Relaxed surfaces of CaCoSi2 (P21/m)

Miller indices refer to the conventional cell with roughly a = 4.4 Å, b = 3.9 Å, c = 7.9 Å, beta = 103.2°. A slab's termination, or an adsorbate's site, needn't be the most stable one. Unless it was free, the lattice is the bulk crystal's, which may come from another functional.

A (100) slab (6 Ca, 6 Co and 12 Si atoms), relaxed in r2SCAN:
24
Lattice="3.9223 0 0 0 7.8985 0 0 0 26.9143" pbc="T T F"
Ca 0.981 5.141 7.681
Si 2.942 2.802 8.018
Si 0.981 0.216 8.9
Co 0.981 2.466 8.863
Si 2.942 6.692 9.263
Co 2.942 4.383 9.741
Si 0.981 3.719 10.657
Ca 2.942 1.465 10.938
Ca 0.981 6.423 11.708
Si 2.942 4.19 12.068
Co 0.981 3.497 12.966
Si 0.981 1.223 13.313
Si 2.942 7.683 13.601
Co 2.942 5.409 13.948
Si 0.981 4.716 14.846
Ca 2.942 2.483 15.207
Ca 0.981 7.441 15.977
Si 2.942 5.187 16.257
Co 0.981 4.523 17.173
Si 0.981 2.214 17.651
Si 2.942 0.792 18.015
Co 2.942 6.44 18.051
Si 0.981 6.104 18.897
Ca 2.942 3.765 19.233

A (001) slab (8 Ca, 8 Co and 16 Si atoms), relaxed in r2SCAN:
32
Lattice="5.8603 0 0 0.6098 5.8285 0 0 0 28.92" pbc="T T F"
Ca 6.14 4.212 7.915
Si 4.997 1.538 8.108
Si 3.365 3.351 8.106
Ca 2.164 0.627 8.273
Co 4.791 0.297 9.994
Co 2.109 3.273 9.99
Si 0.553 1.849 10.53
Si 3.823 4.724 10.525
Si 4 2.279 10.556
Si 1.408 5.224 10.743
Co 2.414 0.848 11.442
Co 5.652 3.77 11.437
Ca 5.153 0.719 12.948
Ca 2.564 3.586 12.938
Si 2.282 0.732 13.735
Si 5.529 3.66 13.741
Si 0.931 2.154 15.224
Si 4.178 5.082 15.231
Ca 3.896 2.228 16.027
Ca 1.307 5.095 16.017
Co 0.807 2.044 17.528
Co 4.046 4.965 17.523
Si 5.052 0.59 18.222
Si 2.637 1.09 18.44
Si 2.46 3.535 18.409
Si 5.907 3.965 18.435
Co 4.35 2.541 18.976
Co 1.668 5.517 18.971
Ca 4.295 5.186 20.692
Si 3.094 2.463 20.859
Si 1.462 4.276 20.858
Ca 0.32 1.602 21.05

A (101) slab (8 Ca, 8 Co and 16 Si atoms), relaxed in r2SCAN with the first 13 atoms held:
32
Lattice="3.9223 0 0 0 9.862 0 0 0 28.7326" pbc="T T F"
Si 2.942 7.911 12.035
Si 2.942 4.091 12.141
Ca 2.942 1.167 12.284
Co 0.981 3.857 13.246
Co 2.942 6.005 13.333
Ca 0.981 8.695 14.295
Si 0.981 5.771 14.437
Si 0.981 1.951 14.544
Si 2.942 0.778 15.428
Si 2.942 6.82 15.534
Ca 2.942 3.897 15.676
Co 0.981 6.586 16.639
Co 2.942 8.734 16.725
Ca 0.981 3.141 7.717
Si 0.981 6.2 7.781
Si 2.942 5.122 8.653
Ca 2.942 8.286 8.731
Si 2.942 1.283 8.953
Co 0.981 1.152 9.937
Co 2.942 3.27 9.978
Ca 0.981 5.971 10.9
Si 0.981 3.056 11.062
Si 0.981 9.058 11.093
Ca 0.981 1.58 17.619
Si 0.981 8.476 17.871
Si 0.981 4.704 17.99
Si 2.942 3.59 18.925
Si 2.942 9.544 18.897
Ca 2.942 6.636 19.168
Co 2.942 1.638 19.941
Co 0.981 9.626 19.851
Si 0.981 1.855 20.742

A (111) slab (8 Ca, 8 Co and 16 Si atoms), relaxed in r2SCAN:
32
Lattice="5.8603 0 0 1.2674 8.7272 0 0 0 24.0664" pbc="T T F"
Ca 3.281 0.448 7.875
Si 1.726 3.072 7.943
Co 1.77 7.76 7.874
Ca 4.658 3.788 8.21
Si 5.87 6.584 8.157
Si 3.424 6.478 8.446
Si 0.372 1.174 8.456
Co 1.607 5.146 8.823
Co 4.996 6.34 10.196
Si 4.858 1.715 10.408
Si 3.179 5.074 10.502
Ca 1.888 7.746 10.648
Ca 1.984 2.357 10.875
Si 0.729 4.978 10.939
Si 4.866 8.441 11.06
Co 4.743 3.77 11.458
Co 2.384 4.958 12.608
Si 2.262 0.286 13.007
Si 6.399 3.749 13.128
Ca 5.143 6.371 13.191
Ca 5.24 0.982 13.418
Si 3.949 3.654 13.564
Si 2.27 7.012 13.658
Co 2.131 2.387 13.871
Co 5.521 3.581 15.243
Si 3.704 2.249 15.621
Si 6.756 7.554 15.611
Si 1.258 2.143 15.91
Ca 2.469 4.939 15.857
Si 5.402 5.656 16.123
Co 5.358 0.967 16.193
Ca 3.847 8.279 16.191
